Relaxed structures from a DFT study of atomic Cl adsorbed on Mo(110) precovered with 6.2 I per nm²

They can include metastable forms and reference structures, such as a clean host or a free molecule. Learned potentials proposed many of the starting structures, and made any amorphous part.

A slab (ClI7Mo64), relaxed in rev-vdW-DF2 with the first 32 atoms held:
72
Lattice="10.9074 0 0 -3.6358 10.2836 0 0 0 22.5" pbc="T T F"
Mo 0 0 6
Mo 2.727 0 6
Mo 5.454 0 6
Mo 8.181 0 6
Mo -0.909 2.571 6
Mo 1.818 2.571 6
Mo 4.545 2.571 6
Mo 7.272 2.571 6
Mo -1.818 5.142 6
Mo 0.909 5.142 6
Mo 3.636 5.142 6
Mo 6.363 5.142 6
Mo -2.727 7.713 6
Mo 0 7.713 6
Mo 2.727 7.713 6
Mo 5.454 7.713 6
Mo 0.909 1.285 8.226
Mo 3.636 1.285 8.226
Mo 6.363 1.285 8.226
Mo 9.089 1.285 8.226
Mo 0 3.856 8.226
Mo 2.727 3.856 8.226
Mo 5.454 3.856 8.226
Mo 8.181 3.856 8.226
Mo -0.909 6.427 8.226
Mo 1.818 6.427 8.226
Mo 4.545 6.427 8.226
Mo 7.272 6.427 8.226
Mo -1.818 8.998 8.226
Mo 0.909 8.998 8.226
Mo 3.636 8.998 8.226
Mo 6.363 8.998 8.226
Mo 10.89 0.012 10.449
Mo 1.83 2.562 10.445
Mo 3.618 5.154 10.449
Mo 2.73 0.003 10.471
Mo 8.181 0.001 10.468
Mo 4.542 2.566 10.471
Mo 7.256 2.579 10.459
Mo 9.994 2.571 10.466
Mo -1.804 5.132 10.455
Mo 0.907 5.145 10.466
Mo 6.362 5.141 10.469
Mo -2.727 7.713 10.469
Mo -0.013 7.724 10.459
Mo 2.726 7.711 10.468
Mo 5.468 7.703 10.455
Mo 1.84 10.268 10.45
Mo 3.711 1.232 12.545
Mo 0.043 3.826 12.538
Mo 5.387 3.901 12.54
Mo 7.332 6.385 12.549
Mo -1.883 9.046 12.54
Mo 3.695 8.956 12.544
Mo 9.041 1.323 12.55
Mo 1.767 6.46 12.551
Mo 0.912 1.298 12.739
Mo 2.716 3.848 12.739
Mo 4.54 6.421 12.749
Mo 6.367 9.004 12.749
Mo 6.358 1.28 12.76
Mo 8.174 3.855 12.759
Mo -0.91 6.434 12.759
Mo 0.912 9.004 12.76
Cl 2.609 2.011 14.59
I 10.156 0.638 14.994
I 6.383 3.152 14.991
I -0.993 4.557 14.986
I 2.784 5.637 14.994
I 6.276 7.131 14.984
I -0.845 8.356 14.991
I 2.69 9.666 14.998

A slab (I7Mo64), relaxed in rev-vdW-DF2 with the first 32 atoms held:
71
Lattice="10.9074 0 0 -3.6358 10.2836 0 0 0 22.5" pbc="T T F"
Mo 0 0 6
Mo 2.727 0 6
Mo 5.454 0 6
Mo 8.181 0 6
Mo -0.909 2.571 6
Mo 1.818 2.571 6
Mo 4.545 2.571 6
Mo 7.272 2.571 6
Mo -1.818 5.142 6
Mo 0.909 5.142 6
Mo 3.636 5.142 6
Mo 6.363 5.142 6
Mo -2.727 7.713 6
Mo 0 7.713 6
Mo 2.727 7.713 6
Mo 5.454 7.713 6
Mo 0.909 1.285 8.226
Mo 3.636 1.285 8.226
Mo 6.363 1.285 8.226
Mo 9.089 1.285 8.226
Mo 0 3.856 8.226
Mo 2.727 3.856 8.226
Mo 5.454 3.856 8.226
Mo 8.181 3.856 8.226
Mo -0.909 6.427 8.226
Mo 1.818 6.427 8.226
Mo 4.545 6.427 8.226
Mo 7.272 6.427 8.226
Mo -1.818 8.998 8.226
Mo 0.909 8.998 8.226
Mo 3.636 8.998 8.226
Mo 6.363 8.998 8.226
Mo 10.902 0.011 10.447
Mo 1.828 2.563 10.404
Mo 3.623 5.143 10.447
Mo 2.746 0.003 10.468
Mo 8.178 0.003 10.476
Mo 4.548 2.551 10.468
Mo 7.256 2.579 10.461
Mo 9.984 2.578 10.472
Mo -1.807 5.134 10.459
Mo 6.362 5.137 10.47
Mo 0.897 5.152 10.472
Mo -2.723 7.715 10.47
Mo -0.013 7.724 10.461
Mo 2.723 7.714 10.476
Mo 5.469 7.702 10.453
Mo 1.835 10.271 10.474
Mo 0.083 3.797 12.533
Mo 7.324 6.39 12.547
Mo 0.924 1.263 12.645
Mo 3.587 1.32 12.565
Mo 9.027 1.315 12.577
Mo 2.753 3.849 12.645
Mo 5.398 3.874 12.556
Mo 1.77 6.476 12.577
Mo 3.707 8.947 12.567
Mo -1.853 9.045 12.556
Mo 4.534 6.416 12.743
Mo 6.369 9.012 12.743
Mo 6.359 1.273 12.759
Mo 8.171 3.846 12.755
Mo -0.903 6.439 12.755
Mo 0.919 9.005 12.759
I 10.351 0.677 14.974
I 6.385 3.146 15.012
I -1.001 4.563 14.955
I 2.811 5.439 14.974
I 6.233 7.161 14.967
I -0.838 8.356 15.012
I 2.698 9.661 15.005
